Relaxed structures: GaN/Al0.6875Ga0.3125N on GaN(10−10)

Each layer is strained to the substrate's lattice, and an alloy is one quasirandom cell.

A superlattice of the two layers (Al22Ga42N64), relaxed in r2SCAN:
128
Lattice="10.362 0 0 0 6.364 0 0 0 21.7137" pbc="T T T"
N 0.676 1.589 0.876
Ga 3.887 1.59 0.902
N 5.848 1.59 0.879
Ga 9.07 1.586 0.915
N 0.655 4.773 0.926
Ga 3.9 4.773 0.917
N 5.859 4.773 0.885
Ga 9.058 4.778 0.922
Ga 1.298 0.004 1.831
N 3.254 0 1.832
Ga 6.478 0.003 1.823
N 8.434 0.003 1.847
Ga 1.297 3.176 1.828
N 3.254 3.181 1.83
Ga 6.478 3.179 1.819
N 8.435 3.178 1.834
N 0.663 0.002 3.67
Ga 3.89 0 3.67
N 5.842 0 3.663
Ga 9.072 0.001 3.676
N 0.663 3.179 3.668
Ga 3.891 3.181 3.669
N 5.843 3.181 3.661
Ga 9.071 3.181 3.67
Ga 1.301 1.591 4.591
N 3.253 1.591 4.59
Ga 6.48 1.591 4.586
N 8.432 1.592 4.59
Ga 1.3 4.772 4.587
N 3.253 4.772 4.591
Ga 6.48 4.773 4.585
N 8.433 4.772 4.589
N 0.661 1.591 6.428
Ga 3.891 1.591 6.427
N 5.843 1.591 6.426
Ga 9.07 1.591 6.424
N 0.663 4.773 6.428
Ga 3.89 4.773 6.431
N 5.842 4.773 6.426
Ga 9.071 4.773 6.424
Ga 1.301 0.001 7.348
Ga 6.481 0 7.348
N 8.433 0 7.34
Ga 1.301 3.181 7.348
N 3.253 3.179 7.35
Ga 6.48 3.182 7.348
N 8.433 3.182 7.338
N 3.253 0.003 7.35
N 0.664 0.004 9.188
Ga 3.891 0.006 9.189
N 5.844 0.001 9.188
Ga 9.07 0.003 9.176
N 0.665 3.178 9.187
Ga 3.89 3.177 9.188
N 5.843 3.182 9.187
Ga 9.071 3.18 9.171
Ga 1.31 1.592 10.114
N 3.274 1.592 10.144
Ga 6.469 1.592 10.12
N 8.429 1.594 10.087
Ga 1.298 4.773 10.103
N 3.253 4.773 10.093
Ga 6.48 4.772 10.11
N 8.437 4.77 10.082
Al 3.876 1.594 11.934
Ga 9.064 1.596 11.919
Ga 3.881 4.77 11.929
Ga 9.063 4.769 11.918
N 0.683 1.591 11.971
N 5.8 1.595 11.97
N 0.689 4.774 11.96
N 5.857 4.77 11.967
N 3.227 0.035 12.816
Al 6.441 0.005 12.816
N 8.351 0.002 12.777
N 3.216 3.147 12.82
Al 1.294 3.185 12.816
Al 6.453 3.178 12.822
N 8.371 3.181 12.828
Al 1.307 6.363 12.806
N 0.613 3.225 14.586
Al 3.885 3.188 14.592
N 5.809 3.184 14.611
Al 9.042 3.188 14.59
N 0.673 6.323 14.585
Al 3.883 6.358 14.593
N 5.816 6.362 14.612
Ga 9.049 6.359 14.589
N 3.281 1.593 15.425
N 8.381 1.626 15.441
N 8.363 4.739 15.447
Ga 1.297 1.597 15.464
Al 6.449 1.594 15.473
Al 1.301 4.768 15.475
N 3.243 4.771 15.463
Al 6.438 4.771 15.481
N 0.684 1.592 17.314
Ga 3.888 1.589 17.276
N 5.875 1.589 17.281
Ga 9.051 1.592 17.273
N 0.698 4.772 17.275
Al 3.872 4.774 17.262
N 5.807 4.775 17.278
Ga 9.06 4.773 17.267
Al 1.304 3.186 18.148
N 8.352 3.188 18.145
N 3.229 3.22 18.156
Al 6.439 3.189 18.151
N 3.219 6.325 18.158
Al 1.292 6.36 18.154
Al 6.451 6.357 18.153
N 8.373 6.359 18.179
N 0.612 0.035 19.925
Al 3.886 0 19.931
N 5.81 0.001 19.944
Al 9.044 0.002 19.943
N 0.672 3.147 19.927
Al 3.884 3.18 19.934
N 5.816 3.18 19.949
Ga 9.052 3.18 19.952
Al 1.295 1.584 20.806
N 3.222 1.587 20.765
Al 6.453 1.587 20.806
N 8.37 1.552 20.806
Ga 1.301 4.779 20.81
N 3.28 4.775 20.779
Al 6.452 4.777 20.808
N 8.377 4.811 20.806
